Relaxed crystal structures

BeB2O4 (Cc), relaxed in r2SCAN:
{"group": "Cc", "cell": {"a": 6.895, "b": 11.621, "c": 4.954, "beta": 88.56}, "sites": [["Be", "4a", 0.2985, 0.2186, 0.656], ["B", "4a", 0.5252, 0.0415, 0.6541], ["B", "4a", 0.6813, 0.2417, 0.6565], ["B", "4a", 0.2065, 0.9581, 0.4516], ["B", "4a", 0.4638, 0.6329, 0.4365], ["Be", "4a", 0.834, 0.9182, 0.447], ["O", "4a", 0.6165, 0.9776, 0.4229], ["O", "4a", 0.2118, 0.8326, 0.4429], ["O", "4a", 0.6456, 0.7012, 0.4167], ["O", "4a", 0.3164, 0.0029, 0.6916], ["O", "4a", 0.8511, 0.166, 0.683], ["O", "4a", 0.346, 0.3472, 0.7106], ["O", "4a", 0.5153, 0.1644, 0.5946], ["O", "4a", 0.0157, 0.0081, 0.4507]]}

BeB2O4 (Cc), relaxed in r2SCAN:
{"group": "Cc", "cell": {"a": 6.855, "b": 11.747, "c": 4.951, "beta": 90.72}, "sites": [["B", "4a", 0.2985, 0.2133, 0.656], ["B", "4a", 0.5151, 0.038, 0.6508], ["Be", "4a", 0.6778, 0.242, 0.6454], ["B", "4a", 0.204, 0.96, 0.4259], ["B", "4a", 0.4665, 0.6336, 0.4489], ["Be", "4a", 0.8315, 0.9172, 0.4392], ["O", "4a", 0.6132, 0.9794, 0.4218], ["O", "4a", 0.2169, 0.8365, 0.4067], ["O", "4a", 0.652, 0.6989, 0.4381], ["O", "4a", 0.3123, -0.007, 0.6831], ["O", "4a", 0.8522, 0.1569, 0.6765], ["O", "4a", 0.3494, 0.3343, 0.7004], ["O", "4a", 0.4874, 0.1588, 0.5924], ["O", "4a", 0.0114, 0.0084, 0.4334]]}

BeB2O4 (R-3), relaxed in PBEsol:
{"group": "R-3", "cell": {"a": 11.63, "c": 7.652}, "sites": [["Be", "18f", 0.1947, 0.9836, 0.7509], ["B", "18f", 0.1966, 0.9901, 0.417], ["B", "18f", 0.1941, 0.9812, 0.0837], ["O", "18f", 0.2027, 0.1272, 0.7486], ["O", "18f", 0.3424, 0.002, 0.7498], ["O", "18f", 0.1174, 0.9043, 0.9294], ["O", "18f", 0.1223, 0.9126, 0.5711]]}
